Relaxed structures: Ca2Al2Se5

In Ca2Al2Se5, one Se atom in 20 (6-fold site) was replaced by P or Te. All runs used one cell of 36 atoms, in which the atoms and the lattice relaxed.

P substituting for Se (6-fold site) in Ca2Al2Se5 (P-3m1), 1 in 20, spin-polarized, relaxed in r2SCAN+D3(BJ) (VASP):
{"group": "P-3m1", "cell": {"a": 7.96, "c": 16.744}, "sites": [["Al", "2d", "1/3", "2/3", 0.341], ["Al", "6i", 0.1669, 0.3338, 0.6573], ["Ca", "2d", "1/3", "2/3", 0.8939], ["Ca", "6i", 0.1645, 0.329, 0.1058], ["P", "1a", 0, 0, 0], ["Se", "2d", "1/3", "2/3", 0.2049], ["Se", "2d", "1/3", "2/3", 0.5975], ["Se", "3e", 0, 0.5, 0], ["Se", "6i", 0.167, 0.3341, 0.4014], ["Se", "6i", 0.1672, 0.3345, 0.7931]]}

P substituting for Se (6-fold site) in Ca2Al2Se5 (P-3m1), 1 in 20, spin-polarized, relaxed in rev-vdW-DF2 (VASP):
{"group": "P-3m1", "cell": {"a": 8.001, "c": 16.763}, "sites": [["Al", "2d", "1/3", "2/3", 0.3408], ["Al", "6i", 0.1669, 0.3339, 0.6572], ["Ca", "2d", "1/3", "2/3", 0.8943], ["Ca", "6i", 0.164, 0.328, 0.1047], ["P", "1a", 0, 0, 0], ["Se", "2d", "1/3", "2/3", 0.2034], ["Se", "2d", "1/3", "2/3", 0.5954], ["Se", "3e", 0, 0.5, 0], ["Se", "6i", 0.1671, 0.3342, 0.4034], ["Se", "6i", 0.1671, 0.3343, 0.7942]]}

Te substituting for Se (6-fold site) in Ca2Al2Se5 (P-3m1), 1 in 20, relaxed in r2SCAN+D3(BJ) (VASP):
{"group": "P-3m1", "cell": {"a": 8.037, "c": 16.713}, "sites": [["Al", "2d", "1/3", "2/3", 0.3469], ["Al", "6i", 0.1671, 0.3341, 0.6573], ["Ca", "2d", "1/3", "2/3", 0.895], ["Ca", "6i", 0.1711, 0.3423, 0.1099], ["Se", "2d", "1/3", "2/3", 0.2108], ["Se", "2d", "1/3", "2/3", 0.598], ["Se", "3e", 0, 0.5, 0], ["Se", "6i", 0.1658, 0.3316, 0.4023], ["Se", "6i", 0.1673, 0.3346, 0.7934], ["Te", "1a", 0, 0, 0]]}

Te substituting for Se (6-fold site) in Ca2Al2Se5 (P-3m1), 1 in 20, relaxed in rev-vdW-DF2 (VASP):
{"group": "P-3m1", "cell": {"a": 8.082, "c": 16.733}, "sites": [["Al", "2d", "1/3", "2/3", 0.3472], ["Al", "6i", 0.1671, 0.3341, 0.6573], ["Ca", "2d", "1/3", "2/3", 0.8954], ["Ca", "6i", 0.1712, 0.3424, 0.1094], ["Se", "2d", "1/3", "2/3", 0.2098], ["Se", "2d", "1/3", "2/3", 0.596], ["Se", "3e", 0, 0.5, 0], ["Se", "6i", 0.1657, 0.3314, 0.4043], ["Se", "6i", 0.1672, 0.3344, 0.7947], ["Te", "1a", 0, 0, 0]]}
